Relaxed point defects in Ni2Ga3 (P-3m1)

Each is one defect in a periodic cell, named by the atoms that it adds and removes. Nearby atoms may have rearranged, and its site needn't be the most stable one. Unless it was free, the lattice is the bulk crystal's, which may come from another functional.

One Ni vacancy (Ga42Ni27), relaxed in r2SCAN:
69
Lattice="4.0168 0 -9.7541 2.0084 10.436 0 8.0336 -6.9573 0" pbc="T T T"
Ni 6.005 3.44 -9.748
Ni 10.081 3.483 -9.744
Ni 8.008 6.988 -9.748
Ga 5.933 -1.109 -8.851
Ga 12.051 -4.742 -8.845
Ga 10.043 -1.158 -8.825
Ga 8.061 2.319 -8.817
Ga 12.139 2.373 -8.845
Ga 6.011 5.771 -8.819
Ga 10.026 5.824 -8.815
Ni 12.036 -2.362 -8.23
Ni 8.001 -2.283 -8.238
Ni 6.075 1.18 -8.179
Ni 10.085 1.171 -8.234
Ni 8.034 4.636 -8.226
Ni 12.002 4.671 -8.175
Ni 6.02 8.06 -8.179
Ga 4.015 0.001 -7.307
Ga 10.022 -3.463 -7.237
Ga 8.056 0.006 -7.238
Ga 12.044 -0.02 -7.237
Ga 6.028 3.48 -7.233
Ga 10.038 3.478 -7.224
Ga 8.036 6.952 -7.233
Ga 10.047 -5.797 -5.688
Ga 8.028 -2.309 -5.712
Ga 6.02 1.153 -5.695
Ga 10.055 1.157 -5.706
Ga 4.011 4.631 -5.706
Ga 8.033 4.636 -5.696
Ga 6.027 8.126 -5.693
Ni 6.025 -3.479 -4.877
Ni 10.033 -3.471 -4.877
Ni 4.016 0.006 -4.896
Ni 8.042 0.003 -4.879
Ni 6.017 3.475 -4.875
Ni 10.043 3.473 -4.858
Ni 4.026 6.949 -4.877
Ga 8.032 -4.648 -4.061
Ga 6.026 -1.158 -4.058
Ga 8.039 2.325 -4.059
Ga 4.012 9.275 -4.066
Ga 10.048 -1.153 -4.048
Ga 4.004 2.321 -4.049
Ga 6.031 5.788 -4.042
Ga 6.023 -3.473 -2.521
Ga 4.021 0.001 -2.53
Ga 8.031 -0.001 -2.521
Ga 2.014 3.499 -2.517
Ga 6.003 3.473 -2.516
Ga 4.037 6.942 -2.517
Ga 10.044 3.478 -2.447
Ni 8.039 -4.581 -1.575
Ni 2.057 -1.192 -1.579
Ni 7.984 2.298 -1.575
Ni 6.025 -1.157 -1.529
Ni 3.973 2.308 -1.52
Ni 2.023 5.841 -1.524
Ni 6.058 5.761 -1.516
Ga 4.033 -2.345 -0.939
Ga 8.048 -2.292 -0.935
Ga 1.92 1.106 -0.909
Ga 5.998 1.16 -0.938
Ga 4.016 4.637 -0.929
Ga 8.126 4.588 -0.903
Ga 2.008 8.221 -0.909
Ni 6.051 -3.509 -0.006
Ni 3.978 -0.004 -0.01
Ni 8.053 0.039 -0.006
